Relaxed surfaces of Sr4Ga2WHfO12 (P4/m)

Miller indices refer to the conventional cell with roughly a = 5.6 Å, c = 8.0 Å. A slab's termination, or an adsorbate's site, needn't be the most stable one. Unless it was free, the lattice is the bulk crystal's, which may come from another functional.

A (110) slab (6 Ga, 3 Hf, 36 O, 12 Sr and 3 W atoms), relaxed in r2SCAN with the first 20 atoms held:
60
Lattice="7.9015 0 0 0 7.9464 0 0 0 25.6089" pbc="T T F"
O 1.917 0 11.691
O 5.993 3.973 11.651
Ga 0 0 11.915
Hf 3.951 0 11.915
O 0 2.068 11.915
O 3.951 2.082 11.915
W 0 3.973 11.915
Ga 3.951 3.973 11.915
O 0 5.879 11.915
O 3.951 5.864 11.915
O 5.984 0 12.14
O 1.908 3.973 12.18
O 0.225 0 13.833
O 7.637 3.973 13.824
O 3.726 0 13.949
Sr 1.975 1.923 13.891
Sr 5.926 1.923 13.891
Sr 1.975 6.024 13.891
Sr 5.926 6.024 13.891
O 4.215 3.973 13.958
O 5.835 0 7.728
O 2.07 3.973 7.775
Hf 7.85 0 7.912
O 2.06 0 7.978
Ga 3.966 0 8.002
O 3.965 2.108 7.971
O 7.889 2.09 8.001
O 3.965 5.838 7.971
O 7.889 5.856 8.001
Ga 7.879 3.973 8.091
W 3.872 3.973 8.165
O 5.813 3.973 8.256
Sr 1.926 1.869 9.827
Sr 5.936 1.914 9.824
Sr 5.936 6.032 9.824
Sr 1.926 6.077 9.827
O 4.13 0 9.876
O 7.74 0 9.887
O 0.284 3.973 10.012
O 3.618 3.973 9.954
O 2.05 3.973 15.623
O 5.863 0 15.701
O 7.891 2.063 15.844
O 7.891 5.884 15.844
Hf 0.013 0 15.873
Ga 3.932 0 15.936
O 3.946 2.061 15.877
W 3.955 3.973 15.881
O 3.946 5.885 15.877
Ga 7.879 3.973 15.992
O 2.026 0 16.095
O 5.858 3.973 16.117
Sr 5.915 1.825 17.673
Sr 1.898 2.03 17.676
Sr 1.898 5.916 17.676
Sr 5.915 6.121 17.673
O 3.71 3.973 17.774
O 4.163 0 17.875
O 7.702 0 17.937
O 0.264 3.973 17.888

A (112) slab (8 Ga, 4 Hf, 48 O, 16 Sr and 4 W atoms), relaxed in r2SCAN with the first 32 atoms held:
80
Lattice="7.9015 0 0 0 11.2062 0 0 0 26.7406" pbc="T T F"
O 1.917 0.222 11.81
O 2.043 5.853 11.782
Sr 1.975 2.82 11.924
Sr 5.926 2.82 11.924
Ga 0 0.064 11.97
Hf 3.951 0.064 11.97
Ga 0 5.667 11.97
W 3.951 5.667 11.97
Sr 1.975 8.514 12.015
Sr 5.926 8.514 12.015
O 5.984 11.111 12.129
O 5.859 5.48 12.157
O 3.686 4.321 13.323
O 0 7.008 13.303
O 3.951 7.018 13.313
O 0.225 9.918 13.329
O 0 1.53 13.427
O 3.951 1.54 13.438
O 0.265 4.226 13.418
O 3.726 9.836 13.412
O 5.993 3.068 14.583
O 5.868 8.643 14.612
Sr 1.975 0.034 14.726
Sr 5.926 0.034 14.726
W 0 2.881 14.771
Ga 3.951 2.881 14.771
Sr 1.975 5.728 14.816
Sr 5.926 5.728 14.816
Hf 0 8.484 14.771
Ga 3.951 8.484 14.771
O 2.034 8.326 14.93
O 1.908 2.694 14.959
O 0.083 4.433 7.889
O 7.87 7.055 7.889
O 0.236 9.725 7.875
O 7.856 1.18 7.95
O 5.751 8.564 8.842
Hf 0.017 2.823 8.917
O 5.694 3.037 8.871
Sr 6.192 5.503 9.03
W 7.657 8.437 8.964
O 2.169 2.768 9.133
Sr 1.672 5.657 9.117
Sr 1.683 0.03 9.176
Sr 6.117 0.156 9.206
O 2.156 8.177 9.192
Ga 3.965 2.868 9.383
Ga 3.929 8.399 9.448
O 4.207 1.452 10.507
O 7.674 7.109 10.517
O 7.856 9.766 10.488
O 3.992 9.884 10.467
O 3.925 4.346 10.579
O 4.305 6.963 10.571
O 7.706 1.491 10.672
O 7.892 4.293 10.677
O 3.961 4.255 16.064
O 4.146 7.057 16.069
O 4.179 1.439 16.224
O 7.547 1.585 16.169
O 0.026 4.202 16.162
O 7.645 7.096 16.233
O 7.86 9.87 16.273
O 3.996 9.988 16.252
Ga 0.022 0.148 17.293
Ga 7.887 5.68 17.357
O 1.795 0.371 17.548
Sr 5.736 8.391 17.535
Sr 2.279 2.891 17.624
O 1.782 5.78 17.608
Sr 2.268 8.517 17.565
Sr 5.66 3.044 17.71
W 4.195 0.111 17.776
Hf 3.934 5.725 17.823
O 6.158 5.51 17.87
O 6.101 11.19 17.899
O 3.997 7.367 18.79
O 3.983 1.493 18.852
O 3.867 4.115 18.852
O 3.714 10.029 18.866

A (100) slab (4 Ga, 2 Hf, 24 O, 8 Sr and 2 W atoms), relaxed in r2SCAN with the first 16 atoms held:
40
Lattice="5.5872 0 0 0 7.9464 0 0 0 26.2566" pbc="T T F"
Hf 2.794 0 11.69
Sr 0 1.923 11.69
O 2.794 2.082 11.69
Ga 2.794 3.973 11.69
O 2.794 5.864 11.69
Sr 0 6.024 11.69
O 4.425 3.973 12.948
O 1.197 0 12.969
O 4.073 0 13.287
O 1.536 3.973 13.322
Ga 0 0 14.484
Sr 2.794 1.923 14.484
O 0 2.068 14.484
W 0 3.973 14.484
O 0 5.879 14.484
Sr 2.794 6.024 14.484
O 4.182 0 7.743
O 1.501 3.973 7.704
Sr 2.947 1.848 8.663
Sr 2.947 6.099 8.663
O 0.083 2.093 8.926
O 0.083 5.854 8.926
Ga 5.512 0 8.968
W 0.253 3.973 8.993
O 3.977 3.973 9.481
O 1.632 0 9.803
O 4.462 0 10.511
O 1.145 3.973 10.562
O 3.949 3.973 15.471
O 1.614 0 15.56
O 1.057 3.973 15.986
O 4.438 0 16.068
Hf 2.63 0 17.233
O 2.763 2.104 17.217
O 2.763 5.842 17.217
Ga 3.212 3.973 17.284
Sr 0.066 1.999 17.396
Sr 0.066 5.948 17.396
O 4.692 3.973 18.297
O 1.071 0 18.353

A (210) slab (10 Ga, 5 Hf, 60 O, 20 Sr and 5 W atoms), relaxed in r2SCAN with the first 38 atoms held:
100
Lattice="7.9464 0 0 0 12.4933 0 0 0 28.0394" pbc="T T F"
O 3.973 3.103 11.74
Ga 0 4.997 12.093
O 2.068 4.997 12.093
W 3.973 4.997 12.093
O 5.879 4.997 12.093
Sr 1.923 11.244 12.093
Sr 6.024 11.244 12.093
O 3.973 6.891 12.445
O 3.973 0.352 12.697
O 0 0.819 12.843
O 0 6.745 12.912
Sr 1.923 2.499 13.342
Sr 6.024 2.499 13.342
Hf 0 8.745 13.342
O 2.082 8.745 13.342
Ga 3.973 8.745 13.342
O 5.864 8.745 13.342
O 0 4.178 13.84
O 0 10.746 13.772
O 3.973 4.645 13.986
O 3.973 10.599 14.239
Ga 0 0 14.591
O 2.068 0 14.591
W 3.973 0 14.591
O 5.879 0 14.591
Sr 1.923 6.247 14.591
Sr 6.024 6.247 14.591
O 3.973 1.894 14.943
O 3.973 7.848 15.196
O 0 8.315 15.342
O 0 1.748 15.411
Hf 0 3.748 15.84
O 2.082 3.748 15.84
Ga 3.973 3.748 15.84
O 5.864 3.748 15.84
Sr 1.923 9.995 15.84
Sr 6.024 9.995 15.84
O 0 5.748 16.27
O 3.973 10.845 7.913
O 0 4.436 7.971
O 2.183 6.187 8.33
O 5.764 6.187 8.33
Hf 0 6.313 8.388
Sr 2.106 0.101 8.613
Sr 5.84 0.101 8.613
Ga 3.973 6.457 8.612
O 0 8.367 8.701
O 0 1.559 8.8
O 3.973 1.916 8.935
Sr 1.877 3.725 9.341
Sr 6.069 3.725 9.341
O 3.973 8.187 9.312
W 3.973 10.083 9.557
Ga 0 9.91 9.672
O 2.055 10.1 9.669
O 5.891 10.1 9.669
O 3.973 5.32 10.198
O 0 11.73 10.177
O 3.973 11.9 10.246
O 0 5.982 10.324
Hf 0 1.306 10.784
Ga 3.973 1.354 10.779
Sr 1.958 7.598 10.839
Sr 5.988 7.598 10.839
O 2.051 1.253 10.905
O 5.895 1.253 10.905
O 0 3.307 11.187
O 0 9.186 11.383
O 3.973 9.623 11.553
O 0 11.736 16.435
O 3.973 12.179 16.542
O 3.973 5.566 16.813
Sr 1.878 1.064 17.027
Sr 6.068 1.064 17.027
Ga 0 7.48 17.07
O 2.061 7.46 17.095
W 3.973 7.521 17.103
O 5.885 7.46 17.095
O 3.973 9.394 17.395
O 3.973 2.73 17.583
O 0 9.282 17.735
O 0 3.552 17.97
Ga 3.973 11.376 18.282
Sr 1.945 5.126 18.362
Sr 6.002 5.126 18.362
O 2.144 11.067 18.446
O 5.803 11.067 18.446
Hf 0 11.142 18.6
O 0 0.685 18.758
O 0 6.791 18.943
O 3.973 7.264 18.985
O 3.973 0.632 19.275
Ga 0 2.352 19.321
W 3.973 2.508 19.36
Sr 1.764 8.639 19.423
Sr 6.182 8.639 19.423
O 2.014 2.547 19.577
O 5.933 2.547 19.577
O 3.973 4.244 19.892
O 0 10.091 20.248

A (211) slab (10 Ga, 5 Hf, 60 O, 20 Sr and 5 W atoms), relaxed in r2SCAN with the first 40 atoms held:
100
Lattice="9.714 0 0 -3.2869 10.7133 0 0 0 27.2527" pbc="T T F"
Ga 4.857 4.371 11.686
Ga 3.214 9.727 11.686
O 2.582 0.954 12.3
Sr 1.573 3.427 12.262
O 6.404 3.443 12.253
Sr 0.034 8.721 12.301
O 4.905 8.713 12.306
O 0.871 6.261 12.402
O 7.189 0.639 12.467
O 5.58 6.099 12.541
Hf 8.107 2.421 12.877
W 6.464 7.777 12.877
O -2.367 9.456 13.213
O -0.688 4.202 13.287
O -1.691 6.842 13.449
O 2.342 9.294 13.353
O 0.096 1.399 13.502
Sr 4.928 1.415 13.492
O 3.919 3.888 13.454
Sr 3.18 6.834 13.454
Ga 1.643 0.471 14.069
Ga 0 5.828 14.069
Sr 4.786 10.241 14.646
O -0.096 10.256 14.636
O 1.691 4.813 14.689
Sr 6.534 4.821 14.684
O 5.795 7.768 14.684
O 7.372 2.361 14.785
O 2.367 2.199 14.925
O 0.688 7.453 14.851
W 3.25 3.878 15.261
Hf 1.607 9.234 15.261
O 4.134 5.556 15.597
O 5.812 0.303 15.671
O -0.871 5.395 15.736
Sr -0.034 2.934 15.838
O 4.809 2.943 15.832
O -2.582 10.701 15.838
Sr -1.573 8.228 15.876
O 3.31 8.213 15.885
O 6.566 5.978 7.073
O 3.779 9.781 7.168
O 5.429 3.359 7.727
W 6.569 4.645 8.17
Hf 5.285 10.271 8.166
O 9.123 1.439 8.329
Sr 1.933 9.109 8.441
O 6.636 8.835 8.544
O 8.183 3.986 8.591
O 2.702 6.49 8.687
O 4.048 0.709 8.801
Sr 3.149 4.001 8.784
Ga 0.007 2.846 9.369
Ga -1.625 8.421 9.553
O -0.118 7.393 9.66
O 1.768 1.991 9.848
O 5.916 5.164 9.797
O 0.817 4.479 9.876
Sr 4.743 7.368 9.947
O 4.304 10.141 9.899
Sr 6.485 1.759 9.987
Hf 1.607 6.364 10.333
O -1.018 10.02 10.279
W 3.293 0.968 10.424
O 4.21 2.697 10.693
O 2.492 8.185 10.813
O 8.812 2.47 10.93
O 7.146 7.722 11.024
O 4.859 0.097 11.146
O 3.337 5.306 11.065
Sr -1.488 5.339 11.229
Sr 0.057 0.088 11.304
Ga 6.412 1.907 16.506
Ga 4.812 7.256 16.561
O 6.531 6.458 16.914
O 8.325 1.028 16.995
O 2.481 3.988 17.021
Sr 1.643 6.4 17.002
O 0.917 8.953 17.15
O 7.161 3.572 17.153
O 5.601 9.03 17.178
W -3.25 10.662 17.674
Hf 8.049 5.291 17.775
O 1.039 1.552 18.1
O 5.836 1.472 18.297
Sr 4.816 4.388 18.33
O 4.048 6.891 18.26
O -0.651 7.006 18.329
O -1.732 9.59 18.328
Sr 3.147 9.667 18.278
O -0.033 4.092 18.391
Ga 1.589 3.31 18.598
Sr 3.528 0.921 18.702
Ga -0.064 8.675 18.721
Sr 7.912 2.307 19.193
Sr 6.285 7.591 19.218
O 5.514 10.591 19.277
O 6.893 5.216 19.393
O 3.044 3.142 19.581
O 1.012 9.602 19.781

A (111) slab (6 Ga, 3 Hf, 36 O, 12 Sr and 3 W atoms), relaxed in r2SCAN with the first 26 atoms held:
60
Lattice="7.9015 0 0 3.9507 8.8743 0 0 0 26.8795" pbc="T T F"
O 8.166 8.005 11.238
O 5.984 3.498 11.379
Sr 1.975 0.997 12.09
Sr 5.926 0.997 12.09
O 7.901 5.449 12.098
O 3.951 5.462 12.104
O 5.993 7.274 12.709
O 8.126 2.744 12.894
Ga 3.951 7.156 12.946
W 7.901 7.156 12.946
O 3.726 2.693 12.998
O 9.81 7.038 13.183
Sr 5.926 4.44 13.802
Sr 9.877 4.44 13.802
O 3.951 8.849 13.788
O 7.901 8.862 13.794
O 5.868 1.939 14.514
Ga 3.951 1.839 14.715
Hf 7.901 1.839 14.715
O 7.637 6.306 14.655
O 4.215 6.246 14.775
O 2.034 1.739 14.916
O 3.951 3.691 15.636
O 7.901 3.703 15.642
Sr 5.926 8.112 15.628
Sr 9.877 8.112 15.628
O 7.753 1.2 7.824
O 4.158 7.347 8.406
Sr 1.732 2.563 8.818
Sr 6.044 3.011 8.785
O 9.62 8.598 8.982
W 11.484 8.835 9.155
O 2.155 0.029 9.434
O 4.102 4.533 9.361
O 7.84 4.457 9.418
Ga 3.94 0.111 9.68
O 4.167 1.853 10.087
Sr 9.863 6.035 10.227
Sr 5.684 6.344 10.195
O 7.779 1.59 10.306
O 3.649 7.972 10.937
O 1.927 3.566 11.001
Ga 7.889 3.64 11.215
Hf 3.965 3.654 11.198
O 9.906 5.508 16.123
O 4.128 0.834 16.404
Ga 7.944 5.495 16.36
O 7.68 1.079 16.589
W 3.975 5.414 16.59
O 5.871 5.215 16.679
O 3.965 7.213 17.141
O 7.887 7.095 17.27
Sr 2.173 2.668 17.395
Sr 5.741 2.704 17.386
O 3.578 4.632 18.123
Ga 3.928 8.808 18.075
Hf 4.011 0.083 18.275
O 1.808 0.199 18.281
O 6.086 0.062 18.521
O 3.971 1.91 18.825

A (120) slab (10 Ga, 5 Hf, 60 O, 20 Sr and 5 W atoms), relaxed in r2SCAN with the first 38 atoms held:
100
Lattice="7.9464 0 0 0 12.4933 0 0 0 27.7299" pbc="T T F"
Ga 0 2.499 11.925
O 2.068 2.499 11.925
W 3.973 2.499 11.925
O 5.879 2.499 11.925
Sr 1.923 8.745 11.925
Sr 6.024 8.745 11.925
O 0 0.609 12.318
O 0 7.103 12.534
O 3.973 6.641 12.697
O 3.973 0.772 12.78
Sr 1.923 4.997 13.174
Sr 6.024 4.997 13.174
Hf 0 11.244 13.174
O 2.082 11.244 13.174
Ga 3.973 11.244 13.174
O 5.864 11.244 13.174
O 3.973 9.222 13.569
O 3.973 3.353 13.651
O 0 2.892 13.815
O 0 9.386 14.031
Sr 1.923 1.249 14.424
Sr 6.024 1.249 14.424
Ga 0 7.496 14.424
O 2.068 7.496 14.424
W 3.973 7.496 14.424
O 5.879 7.496 14.424
O 0 5.606 14.817
O 0 12.1 15.033
O 3.973 11.639 15.196
O 3.973 5.77 15.278
Hf 0 3.748 15.673
O 2.082 3.748 15.673
Ga 3.973 3.748 15.673
O 5.864 3.748 15.673
Sr 1.923 9.995 15.673
Sr 6.024 9.995 15.673
O 3.973 1.726 16.068
O 3.973 8.35 16.15
O 3.973 9.076 7.791
O 3.973 3.095 7.867
O 1.971 1.224 8.082
O 5.976 1.224 8.082
Ga 3.973 1.327 8.219
Hf 0 1.02 8.34
Sr 2.159 7.466 8.427
Sr 5.787 7.466 8.427
O 3.973 11.813 8.703
O 0 5.38 8.752
O 3.973 5.901 8.777
O 0 11.755 9.09
Sr 2.156 3.824 9.188
Sr 5.79 3.824 9.188
W 3.973 10.071 9.323
O 0 8.112 9.511
O 2.045 9.947 9.487
O 5.901 9.947 9.487
Ga 0 9.969 9.596
O 0 2.081 9.953
O 3.973 1.602 10.241
O 3.973 8.298 10.337
Hf 0 6.144 10.605
Ga 3.973 6.279 10.638
O 2.044 6.31 10.743
O 5.902 6.31 10.743
Sr 2.045 12.444 10.685
Sr 5.901 12.444 10.685
O 3.973 4.225 11.107
O 3.973 10.86 11.202
O 0 10.293 11.399
O 0 4.377 11.559
O 0 7.888 16.392
O 0 1.908 16.566
Sr 1.838 6.347 16.773
Sr 6.108 6.347 16.773
W 3.973 0.063 16.931
Ga 0 12.464 16.919
O 2.067 12.469 16.923
O 5.879 12.469 16.923
O 0 10.538 17.347
O 0 4.696 17.507
O 3.973 3.921 17.804
O 3.973 10.76 17.859
Ga 3.973 8.815 17.98
O 2.13 8.772 18.24
O 5.816 8.772 18.24
Sr 1.718 2.326 18.396
Sr 6.229 2.326 18.396
O 3.973 6.684 18.422
Hf 0 8.652 18.469
O 3.973 0.818 18.66
O 0 0.415 18.816
W 3.973 5.069 19.2
O 0 6.751 19.199
Sr 1.769 11.225 19.208
Sr 6.177 11.225 19.208
Ga 0 4.984 19.389
O 0 3.296 19.84
O 2.466 4.752 20.048
O 5.48 4.752 20.048
O 0 9.858 19.994
